Relaxed surfaces of CuSi64 (R-3m)

Miller indices refer to the conventional cell with roughly a = 15.5 Å, c = 19.0 Å. A slab's termination, or an adsorbate's site, needn't be the most stable one. Unless it was free, the lattice is the bulk crystal's, which may come from another functional.

A (10-11) slab (CuSi64), relaxed in RPBE:
65
Lattice="11.0246 0 0 -0.0051 11.0246 0 0 0 23.8097" pbc="T T F"
Si 2.96 0.26 6.909
Si 0.258 2.96 6.909
Si 6.56 3.873 7.03
Si 3.87 6.562 7.03
Si 9.674 1.454 7.733
Si 8.211 5.395 7.693
Si 5.392 8.214 7.693
Si 1.449 9.675 7.733
Si 2.018 2.019 8.28
Si 10.337 4.646 8.336
Si 4.642 10.339 8.336
Si 7.55 2.194 8.442
Si 2.19 7.551 8.442
Si 4.922 4.924 8.469
Si 7.502 7.506 8.452
Si 10.374 10.379 8.511
Si 3.426 3.427 9.649
Si 6.15 0.639 9.668
Si 0.636 6.15 9.668
Si 8.916 8.92 9.773
Si 0.794 0.794 9.87
Si 8.924 3.499 9.914
Si 3.494 8.926 9.914
Si 6.199 6.202 10.011
Si 4.782 2.028 11.08
Si 2.026 4.783 11.08
Si 10.289 7.488 11.124
Si 7.483 10.292 11.124
Si 10.329 2.19 11.294
Si 7.605 4.854 11.339
Si 4.851 7.607 11.339
Si 2.185 10.33 11.294
Cu 11.009 11.014 11.905
Si 8.814 0.674 12.516
Si 6.148 3.397 12.471
Si 3.394 6.15 12.471
Si 0.67 8.814 12.516
Si 3.516 0.712 12.686
Si 0.71 3.516 12.686
Si 8.973 6.221 12.73
Si 6.217 8.976 12.73
Si 4.8 4.802 13.799
Si 7.505 2.079 13.895
Si 2.075 7.506 13.895
Si 10.205 10.21 13.94
Si 2.083 2.084 14.037
Si 10.363 4.854 14.141
Si 4.849 10.365 14.141
Si 7.573 7.577 14.16
Si 0.625 0.626 15.298
Si 6.077 6.08 15.341
Si 3.497 3.498 15.358
Si 8.809 3.453 15.367
Si 3.449 8.811 15.367
Si 6.357 0.665 15.473
Si 0.662 6.358 15.473
Si 8.981 8.985 15.53
Si 9.55 1.329 16.077
Si 5.607 2.79 16.117
Si 2.788 5.609 16.117
Si 1.325 9.55 16.077
Si 7.129 4.443 16.78
Si 4.439 7.131 16.78
Si 10.741 8.044 16.901
Si 8.039 10.745 16.901

A (10-11) slab with H added as an adsorbate (CuHSi64), relaxed in RPBE with the first 41 atoms held:
66
Lattice="11.0246 0 0 -0.0051 11.0246 0 0 0 23.8097" pbc="T T F"
Si 2.96 0.26 5.659
Si 0.258 2.96 5.659
Si 6.56 3.873 5.78
Si 3.87 6.562 5.78
Si 8.211 5.395 6.443
Si 5.392 8.214 6.443
Si 9.674 1.454 6.483
Si 1.449 9.675 6.483
Si 2.018 2.019 7.03
Si 10.337 4.646 7.086
Si 4.642 10.339 7.086
Si 7.55 2.194 7.192
Si 4.922 4.924 7.219
Si 7.502 7.506 7.202
Si 2.19 7.551 7.192
Si 10.374 10.379 7.261
Si 6.15 0.639 8.418
Si 3.426 3.427 8.399
Si 0.636 6.15 8.418
Si 8.916 8.92 8.523
Si 0.794 0.794 8.62
Si 8.924 3.499 8.664
Si 3.494 8.926 8.664
Si 6.199 6.202 8.761
Si 4.782 2.028 9.83
Si 2.026 4.783 9.83
Si 10.289 7.488 9.874
Si 7.483 10.292 9.874
Si 10.329 2.19 10.044
Si 2.185 10.33 10.044
Si 7.605 4.854 10.089
Si 4.851 7.607 10.089
Cu 11.009 11.014 10.655
Si 6.148 3.397 11.221
Si 3.394 6.15 11.221
Si 8.814 0.674 11.266
Si 0.67 8.814 11.266
Si 3.516 0.712 11.436
Si 0.71 3.516 11.436
Si 8.973 6.221 11.48
Si 6.217 8.976 11.48
Si 7.465 2.038 12.639
Si 4.749 4.749 12.562
Si 2.057 7.498 12.638
Si 10.189 10.201 12.691
Si 2.107 2.107 12.817
Si 10.387 4.879 12.884
Si 7.569 7.576 12.896
Si 4.845 10.353 12.902
Si 0.639 0.606 14.04
Si 8.892 3.388 14.069
Si 5.971 6.189 14.061
Si 3.457 8.774 14.116
Si 6.278 0.745 14.223
Si 3.527 3.511 14.159
Si 0.753 6.313 14.213
Si 8.973 8.963 14.281
Si 9.528 1.237 14.801
Si 6.76 4.097 14.786
Si 1.327 9.508 14.791
Si 2.611 5.36 15.363
Si 5.24 2.494 15.493
Si 4.348 7.091 15.585
Si 10.752 8 15.585
Si 7.964 10.725 15.587
H 2.201 4.91 16.741

A (10-11) slab (CuSi64), relaxed in RPBE with the first 41 atoms held:
65
Lattice="11.0246 0 0 -0.0051 11.0246 0 0 0 23.8097" pbc="T T F"
Si 2.96 0.26 5.659
Si 0.258 2.96 5.659
Si 6.56 3.873 5.78
Si 3.87 6.562 5.78
Si 8.211 5.395 6.443
Si 5.392 8.214 6.443
Si 9.674 1.454 6.483
Si 1.449 9.675 6.483
Si 2.018 2.019 7.03
Si 10.337 4.646 7.086
Si 4.642 10.339 7.086
Si 7.55 2.194 7.192
Si 4.922 4.924 7.219
Si 7.502 7.506 7.202
Si 2.19 7.551 7.192
Si 10.374 10.379 7.261
Si 6.15 0.639 8.418
Si 3.426 3.427 8.399
Si 0.636 6.15 8.418
Si 8.916 8.92 8.523
Si 0.794 0.794 8.62
Si 8.924 3.499 8.664
Si 3.494 8.926 8.664
Si 6.199 6.202 8.761
Si 4.782 2.028 9.83
Si 2.026 4.783 9.83
Si 10.289 7.488 9.874
Si 7.483 10.292 9.874
Si 10.329 2.19 10.044
Si 2.185 10.33 10.044
Si 7.605 4.854 10.089
Si 4.851 7.607 10.089
Cu 11.009 11.014 10.655
Si 6.148 3.397 11.221
Si 3.394 6.15 11.221
Si 8.814 0.674 11.266
Si 0.67 8.814 11.266
Si 3.516 0.712 11.436
Si 0.71 3.516 11.436
Si 8.973 6.221 11.48
Si 6.217 8.976 11.48
Si 7.465 2.041 12.636
Si 4.757 4.762 12.556
Si 2.065 7.495 12.636
Si 10.201 10.204 12.692
Si 2.097 2.098 12.808
Si 10.371 4.865 12.875
Si 7.582 7.585 12.899
Si 4.854 10.371 12.903
Si 0.635 0.612 14.05
Si 8.882 3.389 14.078
Si 5.999 6.174 14.058
Si 3.437 8.803 14.099
Si 6.277 0.77 14.232
Si 3.576 3.432 14.155
Si 0.669 6.35 14.216
Si 8.982 8.977 14.286
Si 9.533 1.249 14.831
Si 6.756 4.078 14.806
Si 1.313 9.528 14.809
Si 2.761 5.521 14.867
Si 5.248 2.475 15.608
Si 4.364 7.115 15.556
Si 7.961 10.733 15.592
Si 10.737 8.027 15.662

A (10-11) slab with OH added as an adsorbate (CuHOSi64), relaxed in RPBE with the first 41 atoms held:
67
Lattice="11.0246 0 0 -0.0051 11.0246 0 0 0 23.8097" pbc="T T F"
Si 2.96 0.26 5.659
Si 0.258 2.96 5.659
Si 6.56 3.873 5.78
Si 3.87 6.562 5.78
Si 8.211 5.395 6.443
Si 5.392 8.214 6.443
Si 9.674 1.454 6.483
Si 1.449 9.675 6.483
Si 2.018 2.019 7.03
Si 10.337 4.646 7.086
Si 4.642 10.339 7.086
Si 7.55 2.194 7.192
Si 4.922 4.924 7.219
Si 7.502 7.506 7.202
Si 2.19 7.551 7.192
Si 10.374 10.379 7.261
Si 6.15 0.639 8.418
Si 3.426 3.427 8.399
Si 0.636 6.15 8.418
Si 8.916 8.92 8.523
Si 0.794 0.794 8.62
Si 8.924 3.499 8.664
Si 3.494 8.926 8.664
Si 6.199 6.202 8.761
Si 4.782 2.028 9.83
Si 2.026 4.783 9.83
Si 10.289 7.488 9.874
Si 7.483 10.292 9.874
Si 10.329 2.19 10.044
Si 2.185 10.33 10.044
Si 7.605 4.854 10.089
Si 4.851 7.607 10.089
Cu 11.009 11.014 10.655
Si 6.148 3.397 11.221
Si 3.394 6.15 11.221
Si 8.814 0.674 11.266
Si 0.67 8.814 11.266
Si 3.516 0.712 11.436
Si 0.71 3.516 11.436
Si 8.973 6.221 11.48
Si 6.217 8.976 11.48
Si 7.499 2.071 12.648
Si 4.799 4.792 12.558
Si 2.071 7.505 12.645
Si 10.209 10.201 12.695
Si 2.096 2.098 12.795
Si 10.353 4.853 12.891
Si 7.574 7.576 12.907
Si 4.864 10.38 12.899
Si 0.623 0.637 14.043
Si 3.561 3.468 14.112
Si 8.787 3.472 14.115
Si 6.102 6.06 14.082
Si 3.438 8.832 14.104
Si 6.305 0.759 14.22
Si 0.65 6.361 14.215
Si 8.979 8.98 14.28
Si 9.533 1.342 14.8
Si 2.759 5.557 14.835
Si 1.311 9.558 14.83
Si 5.416 2.653 15.397
Si 4.398 7.097 15.444
Si 7.099 4.413 15.51
Si 8.012 10.77 15.564
Si 10.733 8.037 15.657
O 4.86 2.226 16.934
H 5.352 2.64 17.66

A (10-11) slab with OH added as an adsorbate (CuHOSi64), relaxed in RPBE with the first 41 atoms held:
67
Lattice="11.0246 0 0 -0.0051 11.0246 0 0 0 23.8097" pbc="T T F"
Si 2.96 0.26 5.659
Si 0.258 2.96 5.659
Si 6.56 3.873 5.78
Si 3.87 6.562 5.78
Si 8.211 5.395 6.443
Si 5.392 8.214 6.443
Si 9.674 1.454 6.483
Si 1.449 9.675 6.483
Si 2.018 2.019 7.03
Si 10.337 4.646 7.086
Si 4.642 10.339 7.086
Si 7.55 2.194 7.192
Si 4.922 4.924 7.219
Si 7.502 7.506 7.202
Si 2.19 7.551 7.192
Si 10.374 10.379 7.261
Si 6.15 0.639 8.418
Si 3.426 3.427 8.399
Si 0.636 6.15 8.418
Si 8.916 8.92 8.523
Si 0.794 0.794 8.62
Si 8.924 3.499 8.664
Si 3.494 8.926 8.664
Si 6.199 6.202 8.761
Si 4.782 2.028 9.83
Si 2.026 4.783 9.83
Si 10.289 7.488 9.874
Si 7.483 10.292 9.874
Si 10.329 2.19 10.044
Si 2.185 10.33 10.044
Si 7.605 4.854 10.089
Si 4.851 7.607 10.089
Cu 11.009 11.014 10.655
Si 6.148 3.397 11.221
Si 3.394 6.15 11.221
Si 8.814 0.674 11.266
Si 0.67 8.814 11.266
Si 3.516 0.712 11.436
Si 0.71 3.516 11.436
Si 8.973 6.221 11.48
Si 6.217 8.976 11.48
Si 7.518 2.087 12.64
Si 4.778 4.781 12.561
Si 2.072 7.511 12.637
Si 10.244 10.229 12.708
Si 2.092 2.091 12.825
Si 10.344 4.841 12.897
Si 7.558 7.56 12.893
Si 4.854 10.369 12.889
Si 0.55 0.691 14.084
Si 8.883 3.34 14.115
Si 6.053 6.087 14.076
Si 3.443 8.818 14.102
Si 6.189 0.85 14.209
Si 3.607 3.42 14.153
Si 0.678 6.344 14.198
Si 9.046 8.886 14.255
Si 2.789 5.518 14.845
Si 1.343 9.626 14.825
Si 8.293 0.028 14.858
Si 7.041 4.282 15.327
Si 9.883 1.631 15.502
Si 4.391 7.107 15.501
Si 5.296 2.56 15.634
Si 10.813 8.041 15.667
O 7.646 4.797 16.818
H 6.976 4.965 17.499

A (10-11) slab with H added as an adsorbate (CuHSi64), relaxed in RPBE with the first 41 atoms held:
66
Lattice="11.0246 0 0 -0.0051 11.0246 0 0 0 23.8097" pbc="T T F"
Si 2.96 0.26 5.659
Si 0.258 2.96 5.659
Si 6.56 3.873 5.78
Si 3.87 6.562 5.78
Si 8.211 5.395 6.443
Si 5.392 8.214 6.443
Si 9.674 1.454 6.483
Si 1.449 9.675 6.483
Si 2.018 2.019 7.03
Si 10.337 4.646 7.086
Si 4.642 10.339 7.086
Si 7.55 2.194 7.192
Si 4.922 4.924 7.219
Si 7.502 7.506 7.202
Si 2.19 7.551 7.192
Si 10.374 10.379 7.261
Si 6.15 0.639 8.418
Si 3.426 3.427 8.399
Si 0.636 6.15 8.418
Si 8.916 8.92 8.523
Si 0.794 0.794 8.62
Si 8.924 3.499 8.664
Si 3.494 8.926 8.664
Si 6.199 6.202 8.761
Si 4.782 2.028 9.83
Si 2.026 4.783 9.83
Si 10.289 7.488 9.874
Si 7.483 10.292 9.874
Si 10.329 2.19 10.044
Si 2.185 10.33 10.044
Si 7.605 4.854 10.089
Si 4.851 7.607 10.089
Cu 11.009 11.014 10.655
Si 6.148 3.397 11.221
Si 3.394 6.15 11.221
Si 8.814 0.674 11.266
Si 0.67 8.814 11.266
Si 3.516 0.712 11.436
Si 0.71 3.516 11.436
Si 8.973 6.221 11.48
Si 6.217 8.976 11.48
Si 7.523 2.087 12.633
Si 4.778 4.784 12.564
Si 2.073 7.512 12.638
Si 10.248 10.23 12.71
Si 2.098 2.096 12.827
Si 10.343 4.843 12.899
Si 7.561 7.562 12.894
Si 4.856 10.373 12.888
Si 0.552 0.696 14.086
Si 8.874 3.345 14.113
Si 6.052 6.094 14.077
Si 3.442 8.823 14.102
Si 6.192 0.858 14.204
Si 3.616 3.424 14.16
Si 0.676 6.349 14.199
Si 9.05 8.886 14.255
Si 8.292 0.029 14.846
Si 2.789 5.521 14.84
Si 1.345 9.63 14.834
Si 7.026 4.289 15.31
Si 9.878 1.635 15.497
Si 4.387 7.107 15.496
Si 5.302 2.56 15.659
Si 10.813 8.043 15.672
H 7.498 4.78 16.654

A (10-11) slab (CuSi64), relaxed in RPBE with the first 41 atoms held:
65
Lattice="11.0246 0 0 -0.0051 11.0246 0 0 0 23.8097" pbc="T T F"
Si 2.96 0.26 5.659
Si 0.258 2.96 5.659
Si 6.56 3.873 5.78
Si 3.87 6.562 5.78
Si 8.211 5.395 6.443
Si 5.392 8.214 6.443
Si 9.674 1.454 6.483
Si 1.449 9.675 6.483
Si 2.018 2.019 7.03
Si 10.337 4.646 7.086
Si 4.642 10.339 7.086
Si 7.55 2.194 7.192
Si 4.922 4.924 7.219
Si 7.502 7.506 7.202
Si 2.19 7.551 7.192
Si 10.374 10.379 7.261
Si 6.15 0.639 8.418
Si 3.426 3.427 8.399
Si 0.636 6.15 8.418
Si 8.916 8.92 8.523
Si 0.794 0.794 8.62
Si 8.924 3.499 8.664
Si 3.494 8.926 8.664
Si 6.199 6.202 8.761
Si 4.782 2.028 9.83
Si 2.026 4.783 9.83
Si 10.289 7.488 9.874
Si 7.483 10.292 9.874
Si 10.329 2.19 10.044
Si 2.185 10.33 10.044
Si 7.605 4.854 10.089
Si 4.851 7.607 10.089
Cu 11.009 11.014 10.655
Si 6.148 3.397 11.221
Si 3.394 6.15 11.221
Si 8.814 0.674 11.266
Si 0.67 8.814 11.266
Si 3.516 0.712 11.436
Si 0.71 3.516 11.436
Si 8.973 6.221 11.48
Si 6.217 8.976 11.48
Si 7.503 2.081 12.633
Si 4.767 4.768 12.554
Si 2.07 7.505 12.635
Si 10.244 10.234 12.711
Si 2.085 2.084 12.824
Si 10.357 4.854 12.887
Si 7.575 7.575 12.882
Si 4.844 10.359 12.886
Si 0.55 0.683 14.09
Si 8.955 3.301 14.105
Si 3.588 3.429 14.146
Si 6.015 6.162 14.06
Si 3.438 8.807 14.104
Si 6.199 0.825 14.196
Si 0.681 6.344 14.207
Si 9.058 8.882 14.258
Si 8.302 0.013 14.835
Si 6.855 4.095 14.797
Si 2.783 5.525 14.838
Si 1.342 9.617 14.8
Si 9.893 1.607 15.558
Si 5.28 2.535 15.634
Si 4.378 7.115 15.564
Si 10.82 8.04 15.683

A (10-11) slab with C added as an adsorbate (CCuSi64), relaxed in RPBE with the first 41 atoms held:
66
Lattice="11.0246 0 0 -0.0051 11.0246 0 0 0 23.8097" pbc="T T F"
Si 2.96 0.26 5.659
Si 0.258 2.96 5.659
Si 6.56 3.873 5.78
Si 3.87 6.562 5.78
Si 8.211 5.395 6.443
Si 5.392 8.214 6.443
Si 9.674 1.454 6.483
Si 1.449 9.675 6.483
Si 2.018 2.019 7.03
Si 10.337 4.646 7.086
Si 4.642 10.339 7.086
Si 7.55 2.194 7.192
Si 4.922 4.924 7.219
Si 7.502 7.506 7.202
Si 2.19 7.551 7.192
Si 10.374 10.379 7.261
Si 6.15 0.639 8.418
Si 3.426 3.427 8.399
Si 0.636 6.15 8.418
Si 8.916 8.92 8.523
Si 0.794 0.794 8.62
Si 8.924 3.499 8.664
Si 3.494 8.926 8.664
Si 6.199 6.202 8.761
Si 4.782 2.028 9.83
Si 2.026 4.783 9.83
Si 10.289 7.488 9.874
Si 7.483 10.292 9.874
Si 10.329 2.19 10.044
Si 2.185 10.33 10.044
Si 7.605 4.854 10.089
Si 4.851 7.607 10.089
Cu 11.009 11.014 10.655
Si 6.148 3.397 11.221
Si 3.394 6.15 11.221
Si 8.814 0.674 11.266
Si 0.67 8.814 11.266
Si 3.516 0.712 11.436
Si 0.71 3.516 11.436
Si 8.973 6.221 11.48
Si 6.217 8.976 11.48
Si 7.5 2.069 12.649
Si 4.779 4.778 12.554
Si 2.082 7.515 12.632
Si 10.259 10.205 12.713
Si 2.102 2.12 12.82
Si 10.396 4.881 12.882
Si 7.583 7.58 12.878
Si 4.846 10.371 12.88
Si 0.454 0.828 14.038
Si 9.085 3.227 14.049
Si 6.06 6.124 14.061
Si 3.376 8.872 14.099
Si 6.273 0.754 14.234
Si 3.604 3.456 14.154
Si 0.685 6.388 14.216
Si 8.962 8.982 14.288
C 10.005 1.744 14.765
Si 6.965 4.034 14.836
Si 1.249 9.745 14.831
Si 2.78 5.549 14.864
Si 8.816 0.548 15.316
Si 4.381 7.144 15.528
Si 5.326 2.52 15.578
Si 10.769 8.109 15.641
Si 7.253 10.061 15.832

A (10-11) slab with C added as an adsorbate (CCuSi64), relaxed in RPBE with the first 41 atoms held:
66
Lattice="11.0246 0 0 -0.0051 11.0246 0 0 0 23.8097" pbc="T T F"
Si 2.96 0.26 5.659
Si 0.258 2.96 5.659
Si 6.56 3.873 5.78
Si 3.87 6.562 5.78
Si 8.211 5.395 6.443
Si 5.392 8.214 6.443
Si 9.674 1.454 6.483
Si 1.449 9.675 6.483
Si 2.018 2.019 7.03
Si 10.337 4.646 7.086
Si 4.642 10.339 7.086
Si 7.55 2.194 7.192
Si 4.922 4.924 7.219
Si 7.502 7.506 7.202
Si 2.19 7.551 7.192
Si 10.374 10.379 7.261
Si 6.15 0.639 8.418
Si 3.426 3.427 8.399
Si 0.636 6.15 8.418
Si 8.916 8.92 8.523
Si 0.794 0.794 8.62
Si 8.924 3.499 8.664
Si 3.494 8.926 8.664
Si 6.199 6.202 8.761
Si 4.782 2.028 9.83
Si 2.026 4.783 9.83
Si 10.289 7.488 9.874
Si 7.483 10.292 9.874
Si 10.329 2.19 10.044
Si 2.185 10.33 10.044
Si 7.605 4.854 10.089
Si 4.851 7.607 10.089
Cu 11.009 11.014 10.655
Si 6.148 3.397 11.221
Si 3.394 6.15 11.221
Si 8.814 0.674 11.266
Si 0.67 8.814 11.266
Si 3.516 0.712 11.436
Si 0.71 3.516 11.436
Si 8.973 6.221 11.48
Si 6.217 8.976 11.48
Si 4.764 4.767 12.551
Si 10.171 10.176 12.649
Si 2.132 2.133 12.749
Si 7.507 2.074 12.709
Si 2.07 7.508 12.709
Si 10.357 4.812 12.915
Si 7.61 7.613 12.865
Si 4.807 10.359 12.915
Si 0.618 0.619 13.755
Si 6.119 6.121 14.003
Si 3.513 3.515 14.136
Si 6.323 0.658 14.22
Si 9.1 3.151 14.216
Si 0.655 6.323 14.22
Si 3.147 9.102 14.216
Si 8.957 8.961 14.298
Si 6.981 4.054 14.821
Si 4.051 6.982 14.821
Si 5.331 2.529 15.291
Si 2.526 5.332 15.291
Si 9.755 1.036 15.362
Si 1.031 9.756 15.362
C 0.435 0.435 15.614
Si 10.602 7.883 15.658
Si 7.878 10.606 15.658

A (10-11) slab with N added as an adsorbate (CuNSi64), relaxed in RPBE with the first 41 atoms held:
66
Lattice="11.0246 0 0 -0.0051 11.0246 0 0 0 23.8097" pbc="T T F"
Si 2.96 0.26 5.659
Si 0.258 2.96 5.659
Si 6.56 3.873 5.78
Si 3.87 6.562 5.78
Si 8.211 5.395 6.443
Si 5.392 8.214 6.443
Si 9.674 1.454 6.483
Si 1.449 9.675 6.483
Si 2.018 2.019 7.03
Si 10.337 4.646 7.086
Si 4.642 10.339 7.086
Si 7.55 2.194 7.192
Si 4.922 4.924 7.219
Si 7.502 7.506 7.202
Si 2.19 7.551 7.192
Si 10.374 10.379 7.261
Si 6.15 0.639 8.418
Si 3.426 3.427 8.399
Si 0.636 6.15 8.418
Si 8.916 8.92 8.523
Si 0.794 0.794 8.62
Si 8.924 3.499 8.664
Si 3.494 8.926 8.664
Si 6.199 6.202 8.761
Si 4.782 2.028 9.83
Si 2.026 4.783 9.83
Si 10.289 7.488 9.874
Si 7.483 10.292 9.874
Si 10.329 2.19 10.044
Si 2.185 10.33 10.044
Si 7.605 4.854 10.089
Si 4.851 7.607 10.089
Cu 11.009 11.014 10.655
Si 6.148 3.397 11.221
Si 3.394 6.15 11.221
Si 8.814 0.674 11.266
Si 0.67 8.814 11.266
Si 3.516 0.712 11.436
Si 0.71 3.516 11.436
Si 8.973 6.221 11.48
Si 6.217 8.976 11.48
Si 4.801 4.772 12.58
Si 2.07 7.499 12.641
Si 7.473 2.081 12.68
Si 10.214 10.217 12.7
Si 2.059 2.074 12.779
Si 10.4 4.879 12.861
Si 7.607 7.623 12.888
Si 4.833 10.34 12.878
Si 0.614 0.632 14.068
Si 8.954 3.396 14.071
Si 3.442 3.489 14.109
Si 6.025 6.237 14.058
Si 3.423 8.803 14.106
Si 6.353 0.597 14.216
Si 0.662 6.37 14.222
Si 8.985 9.008 14.292
Si 1.324 9.575 14.848
Si 2.755 5.59 14.894
Si 9.589 1.315 14.968
Si 7.122 4.441 15.131
Si 5.289 2.462 15.184
Si 4.392 7.146 15.582
Si 10.741 8.052 15.657
Si 8.008 10.718 15.695
N 6.226 3.457 16.154

A (10-11) slab with N added as an adsorbate (CuNSi64), relaxed in RPBE with the first 41 atoms held:
66
Lattice="11.0246 0 0 -0.0051 11.0246 0 0 0 23.8097" pbc="T T F"
Si 2.96 0.26 5.659
Si 0.258 2.96 5.659
Si 6.56 3.873 5.78
Si 3.87 6.562 5.78
Si 8.211 5.395 6.443
Si 5.392 8.214 6.443
Si 9.674 1.454 6.483
Si 1.449 9.675 6.483
Si 2.018 2.019 7.03
Si 10.337 4.646 7.086
Si 4.642 10.339 7.086
Si 7.55 2.194 7.192
Si 4.922 4.924 7.219
Si 7.502 7.506 7.202
Si 2.19 7.551 7.192
Si 10.374 10.379 7.261
Si 6.15 0.639 8.418
Si 3.426 3.427 8.399
Si 0.636 6.15 8.418
Si 8.916 8.92 8.523
Si 0.794 0.794 8.62
Si 8.924 3.499 8.664
Si 3.494 8.926 8.664
Si 6.199 6.202 8.761
Si 4.782 2.028 9.83
Si 2.026 4.783 9.83
Si 10.289 7.488 9.874
Si 7.483 10.292 9.874
Si 10.329 2.19 10.044
Si 2.185 10.33 10.044
Si 7.605 4.854 10.089
Si 4.851 7.607 10.089
Cu 11.009 11.014 10.655
Si 6.148 3.397 11.221
Si 3.394 6.15 11.221
Si 8.814 0.674 11.266
Si 0.67 8.814 11.266
Si 3.516 0.712 11.436
Si 0.71 3.516 11.436
Si 8.973 6.221 11.48
Si 6.217 8.976 11.48
Si 4.757 4.759 12.558
Si 10.112 10.117 12.616
Si 7.509 2.057 12.695
Si 2.054 7.51 12.695
Si 2.154 2.155 12.761
Si 10.37 4.831 12.919
Si 7.591 7.594 12.867
Si 4.826 10.373 12.919
Si 0.597 0.598 13.642
Si 6.103 6.106 14.022
Si 6.341 0.681 14.234
Si 9.073 3.179 14.201
Si 3.529 3.531 14.179
Si 0.678 6.341 14.234
Si 3.175 9.074 14.201
Si 8.935 8.939 14.306
Si 6.931 4.018 14.833
Si 4.015 6.933 14.833
Si 9.721 0.957 15.157
Si 0.953 9.722 15.157
Si 5.307 2.5 15.392
Si 2.497 5.308 15.392
N 0.371 0.371 15.463
Si 10.576 7.882 15.706
Si 7.877 10.58 15.706
